Relaxed structures from a DFT study of CH2CCH2 adsorbed on Ru(0001)

They can include metastable forms and reference structures, such as a clean host or a free molecule. Learned potentials proposed many of the starting structures, and made any amorphous part.

A slab (C3H4Ru64), relaxed in rev-vdW-DF2 with the first 32 atoms held:
71
Lattice="10.8425 0 0 -5.4212 9.3898 0 0 0 22.5" pbc="T T F"
Ru 0 1.565 6
Ru 2.711 1.565 6
Ru 5.421 1.565 6
Ru 8.132 1.565 6
Ru -1.355 3.912 6
Ru 1.355 3.912 6
Ru 4.066 3.912 6
Ru 6.777 3.912 6
Ru -2.711 6.26 6
Ru 0 6.26 6
Ru 2.711 6.26 6
Ru 5.421 6.26 6
Ru -4.066 8.607 6
Ru -1.355 8.607 6
Ru 1.355 8.607 6
Ru 4.066 8.607 6
Ru 1.355 0.783 8.138
Ru 4.066 0.783 8.138
Ru 6.777 0.783 8.138
Ru 9.487 0.783 8.138
Ru 0 3.13 8.138
Ru 2.711 3.13 8.138
Ru 5.421 3.13 8.138
Ru 8.132 3.13 8.138
Ru -1.355 5.477 8.138
Ru 1.355 5.477 8.138
Ru 4.066 5.477 8.138
Ru 6.777 5.477 8.138
Ru -2.711 7.825 8.138
Ru 0 7.825 8.138
Ru 2.711 7.825 8.138
Ru 5.421 7.825 8.138
Ru 0.009 1.557 10.278
Ru 2.708 1.553 10.256
Ru 5.419 1.556 10.255
Ru 8.143 1.564 10.252
Ru -1.347 3.909 10.27
Ru 1.355 3.915 10.275
Ru 4.084 3.906 10.273
Ru 6.785 3.914 10.252
Ru 0.01 6.248 10.275
Ru -2.706 6.258 10.277
Ru 2.717 6.255 10.276
Ru 5.43 6.256 10.266
Ru -4.059 8.605 10.269
Ru -1.359 8.599 10.257
Ru 1.363 8.614 10.274
Ru 4.071 8.606 10.267
Ru 1.36 0.778 12.337
Ru 9.498 0.78 12.33
Ru -0.009 3.122 12.334
Ru 8.154 3.141 12.318
Ru 2.687 3.15 12.32
Ru -1.361 5.467 12.335
Ru 1.361 5.474 12.332
Ru 4.062 5.496 12.329
Ru 6.784 5.483 12.331
Ru -2.711 7.825 12.338
Ru 0.007 7.787 12.321
Ru 2.726 7.808 12.328
Ru 5.421 7.824 12.336
Ru 4.032 0.759 12.395
Ru 6.786 0.76 12.37
Ru 5.411 3.141 12.369
C 5.131 1.388 14.017
C 6.233 0.558 14.451
C 4.979 2.76 14.451
H 3.959 3.094 14.689
H 0.58 8.898 14.682
H 6.956 0.991 15.159
H 5.725 3.159 15.156

A slab (C3H4Ru64), relaxed in rev-vdW-DF2 with the first 32 atoms held:
71
Lattice="10.8425 0 0 -5.4212 9.3898 0 0 0 22.5" pbc="T T F"
Ru 0 1.565 6
Ru 2.711 1.565 6
Ru 5.421 1.565 6
Ru 8.132 1.565 6
Ru -1.355 3.912 6
Ru 1.355 3.912 6
Ru 4.066 3.912 6
Ru 6.777 3.912 6
Ru -2.711 6.26 6
Ru 0 6.26 6
Ru 2.711 6.26 6
Ru 5.421 6.26 6
Ru -4.066 8.607 6
Ru -1.355 8.607 6
Ru 1.355 8.607 6
Ru 4.066 8.607 6
Ru 1.355 0.783 8.138
Ru 4.066 0.783 8.138
Ru 6.777 0.783 8.138
Ru 9.487 0.783 8.138
Ru 0 3.13 8.138
Ru 2.711 3.13 8.138
Ru 5.421 3.13 8.138
Ru 8.132 3.13 8.138
Ru -1.355 5.477 8.138
Ru 1.355 5.477 8.138
Ru 4.066 5.477 8.138
Ru 6.777 5.477 8.138
Ru -2.711 7.825 8.138
Ru 0 7.825 8.138
Ru 2.711 7.825 8.138
Ru 5.421 7.825 8.138
Ru 6.776 3.921 10.245
Ru 0.003 1.553 10.27
Ru 2.718 1.563 10.274
Ru 5.437 1.557 10.269
Ru 8.134 1.567 10.257
Ru -1.349 3.923 10.261
Ru 1.368 3.911 10.283
Ru 4.062 3.91 10.275
Ru -2.701 6.253 10.269
Ru 0.007 6.255 10.276
Ru 2.717 6.253 10.275
Ru 5.433 6.259 10.275
Ru -4.061 8.604 10.269
Ru -1.343 8.602 10.265
Ru 1.361 8.607 10.258
Ru 4.072 8.592 10.25
Ru 1.398 0.766 12.329
Ru 4.064 0.777 12.328
Ru 2.731 3.127 12.333
Ru 5.396 3.145 12.319
Ru -1.354 5.497 12.337
Ru 1.368 5.492 12.335
Ru 4.077 5.483 12.336
Ru 6.781 5.473 12.334
Ru -2.702 7.824 12.332
Ru 0.001 7.821 12.333
Ru 2.716 7.801 12.32
Ru 5.428 7.818 12.329
Ru 6.788 0.778 12.389
Ru 9.539 0.799 12.362
Ru 0.027 3.107 12.356
Ru 8.128 3.183 12.363
C 8.354 1.978 13.995
C 9.743 1.76 14.296
H -0.461 2.695 14.36
C 7.233 1.201 14.481
H 6.368 1.77 14.843
H 7.462 0.329 15.112
H 10.06 1.059 15.083

A slab (C3H4Ru64), relaxed in rev-vdW-DF2 with the first 32 atoms held:
71
Lattice="10.8425 0 0 -5.4212 9.3898 0 0 0 22.5" pbc="T T F"
Ru 0 1.565 6
Ru 2.711 1.565 6
Ru 5.421 1.565 6
Ru 8.132 1.565 6
Ru -1.355 3.912 6
Ru 1.355 3.912 6
Ru 4.066 3.912 6
Ru 6.777 3.912 6
Ru -2.711 6.26 6
Ru 0 6.26 6
Ru 2.711 6.26 6
Ru 5.421 6.26 6
Ru -4.066 8.607 6
Ru -1.355 8.607 6
Ru 1.355 8.607 6
Ru 4.066 8.607 6
Ru 1.355 0.783 8.138
Ru 4.066 0.783 8.138
Ru 6.777 0.783 8.138
Ru 9.487 0.783 8.138
Ru 0 3.13 8.138
Ru 2.711 3.13 8.138
Ru 5.421 3.13 8.138
Ru 8.132 3.13 8.138
Ru -1.355 5.477 8.138
Ru 1.355 5.477 8.138
Ru 4.066 5.477 8.138
Ru 6.777 5.477 8.138
Ru -2.711 7.825 8.138
Ru 0 7.825 8.138
Ru 2.711 7.825 8.138
Ru 5.421 7.825 8.138
Ru 0.01 6.254 10.249
Ru -4.077 8.614 10.227
Ru 0.011 1.563 10.274
Ru 2.718 1.556 10.28
Ru 5.429 1.559 10.27
Ru 8.135 1.563 10.278
Ru -1.346 3.904 10.267
Ru 1.362 3.906 10.268
Ru 4.077 3.906 10.269
Ru 6.785 3.908 10.269
Ru -2.698 6.263 10.267
Ru 2.72 6.257 10.268
Ru 5.433 6.258 10.28
Ru -1.352 8.594 10.267
Ru 1.367 8.603 10.267
Ru 4.073 8.599 10.274
Ru 1.366 0.77 12.329
Ru 4.058 0.81 12.332
Ru 6.801 0.793 12.328
Ru 9.49 0.781 12.33
Ru 0.019 3.113 12.331
Ru 2.715 3.139 12.336
Ru 5.426 3.127 12.332
Ru 8.134 3.103 12.328
Ru 1.384 5.461 12.32
Ru 4.06 5.469 12.336
Ru 6.748 5.471 12.331
Ru 2.735 7.817 12.331
Ru 5.437 7.821 12.329
Ru -1.359 5.451 12.369
Ru -2.709 7.824 12.391
Ru 0.021 7.839 12.37
C -1.639 7.2 14.031
C -1.805 5.829 14.455
C -0.528 8.022 14.456
H -2.833 5.507 14.681
H -0.759 9.072 14.689
H -1.072 5.411 15.162
H 0.198 7.588 15.16
